Relaxed point defects in B2S2Se (I41md)

Each is one defect in a periodic cell, named by the atoms that it adds and removes. Nearby atoms may have rearranged, and its site needn't be the most stable one. Unless it was free, the lattice is the bulk crystal's, which may come from another functional.

P in place of one S atom (B24PS23Se12, charge -1), loosely relaxed in r2SCAN+rVV10:
60
Lattice="2.9938 -8.9815 -4.3771 8.9815 -2.9938 4.3771 -2.9938 -8.9815 4.3771" pbc="T T T"
Se 2.977 -8.981 -3.186
S 5.993 -10.538 -1.906
Se 2.991 -11.971 -0.998
Se 3.003 -5.996 -1.007
B -0.002 -16.311 0.002
B 0.002 -13.631 0.007
B 5.99 -13.642 0.011
B -0.001 -10.325 0
B 5.992 -10.323 -0.005
B 0.017 -7.663 0.013
B 5.983 -7.654 0.012
B -0.001 -4.337 0.01
B -0.003 -1.658 0.003
S 1.421 -14.971 0.293
S 4.578 -14.976 0.31
S 1.411 -9.013 0.309
S 4.592 -9.008 0.304
S 7.414 -8.983 0.299
S 1.419 -2.987 0.296
Se -0.008 -11.978 1.194
Se 5.982 -11.974 1.189
Se -0.005 -5.99 1.183
Se 5.982 -5.985 1.187
B 1.665 -14.967 2.194
B 4.333 -14.958 2.196
B 7.638 -14.961 2.191
B 10.317 -14.968 2.191
B 7.651 -8.996 2.202
B 10.327 -8.985 2.197
B 1.67 -8.944 2.207
B 4.32 -8.946 2.203
B 1.658 -2.982 2.199
B 4.317 -2.992 2.195
P 2.998 -7.511 2.44
S 3 -16.379 2.489
S 8.978 -16.381 2.486
S 8.978 -13.551 2.48
S 2.997 -13.539 2.483
S 2.993 -10.393 2.5
S 8.999 -10.403 2.49
S 8.992 -7.563 2.486
S 2.982 -4.398 2.488
Se 5.988 -14.961 3.384
Se -0.026 -8.993 3.365
Se 6.011 -8.998 3.37
Se 5.98 -3.012 3.369
B 2.99 -13.311 4.383
B 2.99 -10.618 4.387
B 2.989 -7.347 4.36
S 7.571 -17.966 4.674
S 1.582 -11.972 4.678
S 4.405 -11.966 4.678
S 7.564 -11.982 4.666
S 4.406 -6.001 4.684
S 7.564 -5.99 4.667
Se 2.983 -8.983 5.596
B 4.644 -11.979 6.572
B 7.318 -11.985 6.57
S 5.971 -13.398 6.857
S 5.981 -10.552 6.855

P in place of one S atom (B24PS23Se12, charge +1), loosely relaxed in r2SCAN+rVV10:
60
Lattice="2.9938 -8.9815 -4.3771 8.9815 -2.9938 4.3771 -2.9938 -8.9815 4.3771" pbc="T T T"
Se 2.992 -8.979 -3.193
S 5.996 -10.616 -1.912
Se 2.995 -11.992 -1.013
Se 3.005 -5.999 -0.999
B 0.001 -16.302 0.002
B 0.002 -13.62 -0.002
B 6.001 -13.627 0.008
B 6.016 -10.325 -0.022
B 6.012 -7.629 -0.022
S 1.422 -14.954 0.283
S 4.577 -14.945 0.305
S 1.395 -8.997 0.263
S 4.602 -8.992 0.251
S 7.428 -8.968 0.262
S 1.42 -3.002 0.282
Se -0.011 -11.962 1.183
Se 5.987 -11.962 1.181
Se -0.014 -5.994 1.164
Se 5.969 -5.971 1.169
B 1.496 -8.918 2.135
B 4.483 -8.916 2.132
B 10.315 -14.973 2.185
B 1.653 -14.943 2.181
B 4.337 -14.916 2.196
B 7.647 -14.947 2.207
B 7.685 -8.974 2.158
B 10.335 -8.982 2.188
B 1.639 -3.036 2.178
B 4.345 -3.025 2.17
S 8.972 -16.376 2.479
S 3.005 -16.339 2.47
S 2.991 -13.49 2.473
S 8.986 -13.538 2.463
S 8.994 -10.397 2.459
S 9.003 -7.554 2.464
S 3.003 -4.484 2.472
S 2.994 -10.176 2.556
P 2.982 -7.704 2.57
Se 5.985 -14.928 3.384
Se -0.058 -8.967 3.364
Se 6.044 -8.967 3.365
Se 5.98 -2.973 3.365
B 2.983 -13.283 4.365
B 8.958 -13.319 4.356
B 8.961 -10.64 4.353
B 8.982 -7.325 4.364
B 8.978 -4.646 4.375
B 2.988 -10.58 4.453
B 2.993 -7.302 4.452
S 7.544 -11.973 4.646
S 7.577 -17.955 4.67
S 1.574 -11.951 4.65
S 4.403 -11.936 4.663
S 4.42 -5.983 4.694
S 7.567 -5.987 4.661
Se 2.966 -8.957 5.674
B 7.278 -11.971 6.544
B 4.642 -11.965 6.565
S 5.963 -13.39 6.844
S 5.969 -10.54 6.848

P in place of one S atom (B24PS23Se12, atomic moments summing to 0.6 μB), loosely relaxed in r2SCAN+rVV10:
60
Lattice="2.9938 -8.9815 -4.3771 8.9815 -2.9938 4.3771 -2.9938 -8.9815 4.3771" pbc="T T T"
Se 2.987 -8.986 -3.177
S 5.997 -10.579 -1.899
Se 2.993 -11.992 -1
Se 3.001 -6.005 -0.999
B 0 -16.317 0.009
B 0.002 -13.638 0.016
B 5.996 -13.629 0.025
B 6.005 -10.323 -0.004
B 5.997 -7.645 0.003
B 0.001 -4.342 0.007
B -0.004 -1.66 0.009
S 1.421 -14.973 0.303
S 4.576 -14.95 0.325
S 1.4 -9.004 0.291
S 4.597 -9.002 0.282
S 7.423 -8.975 0.288
S 1.417 -3.002 0.299
Se -0.008 -11.976 1.191
Se 5.982 -11.964 1.194
Se 0 -5.999 1.191
Se 5.97 -5.986 1.195
B 1.663 -14.964 2.201
B 7.641 -14.958 2.214
B 10.313 -14.978 2.2
B 4.337 -14.94 2.213
B 7.667 -8.988 2.188
B 10.326 -8.99 2.201
B 1.581 -8.941 2.177
B 4.402 -8.945 2.171
B 1.651 -3.013 2.198
B 4.334 -3.008 2.19
S 3.008 -16.368 2.487
S 8.971 -16.385 2.497
S 2.994 -13.521 2.489
S 8.981 -13.549 2.485
S 8.992 -10.407 2.478
S 2.991 -10.307 2.52
P 2.992 -7.614 2.526
S 8.996 -7.561 2.482
S 2.996 -4.44 2.493
Se 5.987 -14.948 3.402
Se -0.043 -8.995 3.375
Se 6.026 -8.99 3.371
Se 5.979 -2.997 3.381
B 2.983 -13.307 4.385
B 8.969 -13.32 4.379
B 2.99 -10.61 4.415
B 8.978 -10.65 4.377
B 2.989 -7.304 4.424
S 7.573 -17.973 4.681
S 1.577 -11.972 4.671
S 4.404 -11.965 4.678
S 7.553 -11.978 4.665
S 4.415 -5.983 4.704
S 7.568 -5.997 4.677
Se 2.98 -8.972 5.613
B 4.639 -11.977 6.577
B 7.299 -11.985 6.567
S 5.965 -13.399 6.86
S 5.975 -10.554 6.859
